Relaxed structures: I-42m Ag2ZnSnS4(001) on P4mm BaTiO3(100)

1 cell of Ag2ZnSnS4(001) on 2 of BaTiO3(100), with [100] along [011]; the film is strained by +4.8% and +3.2% in the plane and −5.3% along its normal. The learned potential PET-MAD placed the film on the substrate, for up to three pairs of terminations. DFT then relaxed up to 6 Å on each side of the interface, with the rest of the substrate held and the rest of the film rigid, and the same atoms of each slab alone.

The strained slab of I-42m Ag2ZnSnS4(001) alone (8 Ag, 16 S, 4 Sn and 4 Zn atoms), relaxed in r2SCAN+rVV10:
32
Lattice="3.9762 4.0379 0 -3.9762 4.0379 0 0 0 34.56" pbc="T T F"
Ag 0.018 1.859 6.871
S -1.667 5.908 7.264
S 1.702 5.89 7.263
Sn -1.969 3.88 8.628
Zn 2.005 3.88 8.591
S 0.063 3.862 9.982
S -0.027 7.94 9.981
Ag 0.025 1.862 11.506
Ag 0.019 5.903 11.504
S -1.97 5.861 13.079
S 2.012 5.934 13.075
Zn -1.972 3.877 14.395
Sn 2.005 3.88 14.393
S -0.025 3.887 15.738
S 0.059 7.918 15.739
Ag 0.019 1.865 17.258
Ag 0.025 5.9 17.259
S -1.964 5.934 18.829
S 2.006 5.861 18.833
Sn -1.971 3.88 20.146
Zn 2.005 3.877 20.149
S 0.059 3.88 21.493
S -0.025 7.925 21.491
Ag 0.025 1.862 23.013
Ag 0.019 5.903 23.012
S -1.945 5.876 24.595
S 1.989 5.96 24.592
Sn 2.006 3.899 25.914
Zn -1.972 3.896 25.959
S 0.036 0.149 27.31
S 0 3.617 27.312
Ag 0.012 5.921 27.651

The interface (8 Ag, 10 Ba, 30 O, 16 S, 4 Sn, 10 Ti and 4 Zn atoms), relaxed in r2SCAN+rVV10:
82
Lattice="3.9762 4.0379 0 -3.9762 4.0379 0 0 0 56" pbc="T T F"
O 0.096 1.929 7.315
O -1.941 3.887 7.337
O 2.035 3.887 7.337
O 0.096 5.967 7.315
Ti -2.064 2.096 7.448
Ti 1.912 2.096 7.448
Ba -0.019 4.047 9.248
Ba 3.957 4.047 9.248
O -1.966 6.004 9.328
O 2.011 6.004 9.328
O 0.048 1.962 11.315
Ti -2.057 2.101 11.333
Ti 1.919 2.101 11.333
O -1.969 3.935 11.318
O 2.007 3.935 11.318
O 0.048 6 11.315
Ba 0 0.013 13.301
Ba 0 4.051 13.301
O -1.988 6.012 13.301
O 1.988 6.012 13.301
O 0 1.974 15.289
Ti -1.988 2.087 15.289
Ti 1.988 2.087 15.289
O -1.988 3.953 15.289
O 1.988 3.953 15.289
O 0 6.012 15.289
Ba 0 0.013 17.277
Ba 0 4.051 17.277
O -1.988 6.012 17.277
O 1.988 6.012 17.277
O 0 1.974 19.265
Ti -1.988 2.087 19.265
Ti 1.988 2.087 19.265
O -1.988 3.953 19.265
O 1.988 3.953 19.265
O 0 6.012 19.265
Ba -0.002 0.01 21.235
Ba -0.004 4.048 21.236
O 1.991 6.005 21.218
O -1.986 6.014 21.259
Ti 1.971 2.074 23.24
O 0.02 1.975 23.255
Ti -2.006 2.077 23.297
O -1.985 3.975 23.271
O 1.991 3.951 23.267
O -0.001 6.016 23.258
O 1.998 5.989 25.131
Ba -0.006 0.015 25.175
Ba -0.011 4.055 25.184
O -1.984 6.001 25.215
Ag 1.967 2.099 27.436
S -0.253 2.204 28.381
S 0.216 6.253 28.385
Zn -0.014 0.185 29.696
Sn -0.007 4.225 29.746
S -2.051 4.246 31.069
S 2.031 4.207 31.073
Ag -1.999 2.209 32.591
Ag 1.983 2.206 32.592
S -0.006 2.24 34.162
S -0.012 6.204 34.166
Sn -0.013 0.186 35.479
Zn -0.013 4.221 35.482
S -1.959 4.224 36.826
S 1.933 4.231 36.824
Ag -1.993 2.206 38.346
Ag 1.977 2.209 38.345
S -0.012 2.167 39.92
S -0.006 6.278 39.916
Zn -0.014 0.183 41.235
Sn -0.013 4.224 41.233
S -2.043 4.231 42.578
S 2.017 4.224 42.58
Ag -1.999 2.209 44.099
Ag 1.983 2.206 44.1
S -0.029 2.266 45.679
S 0.013 6.219 45.682
Sn -0.012 0.205 47.001
Zn -0.013 4.24 47.046
S 1.958 3.961 48.398
S -1.982 4.53 48.397
Ag -2.006 2.227 48.738
